Relaxed structures from a DFT study of RuCp2 adsorbed on 4H-SiC(0001), with one H on each top Si atom

They can include metastable forms and reference structures, such as a clean host or a free molecule. Learned potentials proposed many of the starting structures, and made any amorphous part.

A slab (C58H34RuSi48), relaxed in r2SCAN+rVV10 with the first 36 atoms held:
141
Lattice="10.6518 0 0 -5.3259 9.2248 0 0 0 32" pbc="T T F"
H 0 0 5
H 5.326 0 5
H 2.663 1.537 5
H 7.989 1.537 5
H 0 3.075 5
H 5.326 3.075 5
H -2.663 4.612 5
H 2.663 4.612 5
H 0 6.15 5
H 5.326 6.15 5
H -2.663 7.687 5
H 2.663 7.687 5
C 0 0 6.098
C 5.326 0 6.098
C 2.663 1.537 6.098
C 7.989 1.537 6.098
C 0 3.075 6.098
C 5.326 3.075 6.098
C -2.663 4.612 6.098
C 2.663 4.612 6.098
C 0 6.15 6.098
C 5.326 6.15 6.098
C -2.663 7.687 6.098
C 2.663 7.687 6.098
Si 3.551 0 6.729
Si 8.877 0 6.729
Si 0.888 1.537 6.729
Si 6.213 1.537 6.729
Si -1.775 3.075 6.729
Si 3.551 3.075 6.729
Si 0.888 4.612 6.729
Si 6.213 4.612 6.729
Si -1.775 6.15 6.729
Si 3.551 6.15 6.729
Si -4.438 7.687 6.729
Si 0.888 7.687 6.729
C 3.551 0 8.617
C 8.877 0 8.617
C 0.888 1.537 8.617
C 6.214 1.537 8.617
C -1.775 3.075 8.617
C 3.551 3.075 8.617
C 0.888 4.612 8.617
C 6.214 4.612 8.617
C -1.775 6.15 8.617
C 3.551 6.15 8.617
C -4.438 7.687 8.617
C 0.888 7.687 8.617
Si 0 0 9.246
Si 5.326 0 9.246
Si 2.663 1.537 9.246
Si 7.989 1.537 9.246
Si 0 3.075 9.245
Si 5.326 3.075 9.246
Si -2.663 4.612 9.246
Si 2.663 4.612 9.246
Si 0 6.15 9.246
Si 5.326 6.15 9.246
Si -2.663 7.687 9.246
Si 2.663 7.687 9.246
C 0 0 11.129
C 5.326 0 11.13
C 2.664 1.537 11.129
C 7.989 1.537 11.129
C 0 3.075 11.128
C 5.326 3.075 11.13
C -2.663 4.612 11.129
C 2.664 4.612 11.129
C 0 6.15 11.129
C 5.326 6.149 11.13
C -2.663 7.687 11.129
C 2.663 7.687 11.129
Si 1.776 -0.001 11.764
Si 7.102 0 11.764
Si -0.887 1.537 11.763
Si 4.439 1.538 11.765
Si 1.775 3.075 11.762
Si 7.101 3.075 11.764
Si -0.887 4.612 11.763
Si 4.439 4.612 11.765
Si -3.55 6.15 11.764
Si 1.776 6.15 11.764
Si -0.887 7.687 11.764
Si 4.438 7.687 11.764
C 1.775 -0.001 13.656
C 7.102 0 13.657
C -0.887 1.537 13.655
C 4.438 1.537 13.658
C 1.775 3.075 13.653
C 7.101 3.075 13.657
C -0.886 4.612 13.654
C 4.439 4.612 13.659
C -3.55 6.15 13.657
C 1.775 6.15 13.656
C -0.888 7.686 13.655
C 4.439 7.688 13.656
Si 0 0 14.274
Si 2.662 1.538 14.269
Si 7.99 1.538 14.27
Si 0 3.075 14.272
Si 5.326 3.074 14.28
Si -2.661 4.612 14.269
Si 2.662 4.612 14.27
Si 0 6.15 14.273
Si 5.327 6.151 14.274
Si -2.662 7.687 14.274
Si 2.664 7.687 14.275
Si 0 9.223 14.273
H 0 0 15.764
H 2.651 1.542 15.759
H 7.997 1.541 15.761
H 0.001 3.075 15.763
H 5.328 3.073 15.773
H -2.653 4.609 15.759
H 2.651 4.607 15.76
H 0 6.149 15.764
H 5.329 6.156 15.763
H -2.662 7.688 15.766
H 2.664 7.686 15.766
H 0.001 9.218 15.762
H 3.997 1.222 17.581
H 4.053 4.874 17.56
H 6.695 1.188 17.669
H 6.751 4.845 17.668
C 4.603 1.229 18.473
C 6.031 1.211 18.52
C 6.081 4.843 18.514
C 4.653 4.859 18.457
Ru 5.307 3.039 19.463
C 4.117 1.249 19.816
C 4.157 4.858 19.796
C 6.428 1.221 19.892
C 6.467 4.832 19.89
H 3.081 1.259 20.115
H 3.118 4.875 20.087
H 7.443 1.207 20.259
H 7.479 4.825 20.264
C 5.245 1.244 20.693
C 5.278 4.842 20.682
H 5.21 1.252 21.771
H 5.234 4.842 21.76

A slab (C58H34RuSi48), relaxed in r2SCAN+rVV10 with the first 36 atoms held:
141
Lattice="10.6518 0 0 -5.3259 9.2248 0 0 0 32" pbc="T T F"
H 0 0 5
H 5.326 0 5
H 2.663 1.537 5
H 7.989 1.537 5
H 0 3.075 5
H 5.326 3.075 5
H -2.663 4.612 5
H 2.663 4.612 5
H 0 6.15 5
H 5.326 6.15 5
H -2.663 7.687 5
H 2.663 7.687 5
C 0 0 6.098
C 5.326 0 6.098
C 2.663 1.537 6.098
C 7.989 1.537 6.098
C 0 3.075 6.098
C 5.326 3.075 6.098
C -2.663 4.612 6.098
C 2.663 4.612 6.098
C 0 6.15 6.098
C 5.326 6.15 6.098
C -2.663 7.687 6.098
C 2.663 7.687 6.098
Si 3.551 0 6.729
Si 8.877 0 6.729
Si 0.888 1.537 6.729
Si 6.213 1.537 6.729
Si -1.775 3.075 6.729
Si 3.551 3.075 6.729
Si 0.888 4.612 6.729
Si 6.213 4.612 6.729
Si -1.775 6.15 6.729
Si 3.551 6.15 6.729
Si -4.438 7.687 6.729
Si 0.888 7.687 6.729
C 3.551 0 8.617
C 8.877 0 8.617
C 0.888 1.537 8.617
C 6.214 1.537 8.617
C -1.775 3.075 8.617
C 3.551 3.074 8.617
C 0.888 4.612 8.617
C 6.213 4.612 8.617
C -1.775 6.15 8.617
C 3.551 6.15 8.617
C -4.438 7.687 8.617
C 0.888 7.687 8.617
Si 0 0 9.246
Si 5.326 -0.001 9.246
Si 2.663 1.537 9.246
Si 7.989 1.537 9.245
Si 0 3.075 9.245
Si 5.326 3.074 9.245
Si -2.663 4.612 9.246
Si 2.663 4.612 9.245
Si 0 6.149 9.245
Si 5.326 6.15 9.246
Si -2.663 7.687 9.246
Si 2.663 7.687 9.245
C 0 -0.001 11.13
C 5.326 -0.001 11.13
C 2.663 1.537 11.129
C 7.989 1.537 11.129
C 0 3.074 11.129
C 5.326 3.074 11.128
C -2.663 4.612 11.129
C 2.663 4.612 11.128
C 0 6.149 11.128
C 5.326 6.15 11.129
C -2.663 7.687 11.13
C 2.663 7.687 11.128
Si 1.776 -0.001 11.765
Si 7.101 -0.001 11.763
Si -0.888 1.537 11.763
Si 4.438 1.537 11.764
Si 1.775 3.074 11.763
Si 7.101 3.074 11.763
Si -0.888 4.612 11.763
Si 4.439 4.612 11.762
Si -3.551 6.15 11.764
Si 1.776 6.15 11.761
Si -0.888 7.686 11.764
Si 4.438 7.687 11.764
C 1.775 -0.001 13.658
C -0.888 1.536 13.655
C 4.438 1.538 13.656
C 1.774 3.074 13.655
C 7.101 3.074 13.655
C -0.888 4.612 13.655
C 4.439 4.612 13.653
C -3.551 6.15 13.657
C 1.776 6.149 13.651
C -0.887 7.686 13.657
C 4.438 7.687 13.658
C 1.776 9.224 13.656
Si 0 -0.001 14.274
Si 5.326 0 14.27
Si 2.662 1.538 14.274
Si 7.989 1.536 14.273
Si -0.002 3.075 14.27
Si 5.325 3.075 14.274
Si 2.663 4.612 14.266
Si 7.988 4.611 14.27
Si 0.003 6.148 14.273
Si 5.325 6.149 14.273
Si -2.662 7.687 14.276
Si 2.662 7.685 14.272
H -0.001 0.001 15.765
H 5.327 0.008 15.76
H 2.661 1.541 15.765
H 7.989 1.536 15.763
H -0.01 3.074 15.76
H 5.324 3.077 15.764
H 2.666 4.614 15.753
H 7.986 4.606 15.761
H 0.019 6.14 15.763
H 5.323 6.147 15.765
H -2.66 7.686 15.767
H 2.655 7.681 15.764
H 1.399 3.582 17.56
H -1.609 5.7 17.564
H 0.016 7.856 17.635
H 3.002 5.747 17.784
C 1.707 4.053 18.48
C -1.241 6.191 18.452
C -0.382 7.332 18.49
C 2.556 5.197 18.598
Ru 0.612 5.658 19.471
C 1.346 3.632 19.796
C -1.537 5.815 19.797
C -0.147 7.662 19.859
H 0.718 2.791 20.041
C 2.72 5.482 19.988
H -2.166 4.993 20.102
H 0.458 8.479 20.22
H 3.311 6.283 20.405
C 1.973 4.515 20.728
C -0.861 6.724 20.667
H -0.887 6.708 21.746
H 1.899 4.458 21.803
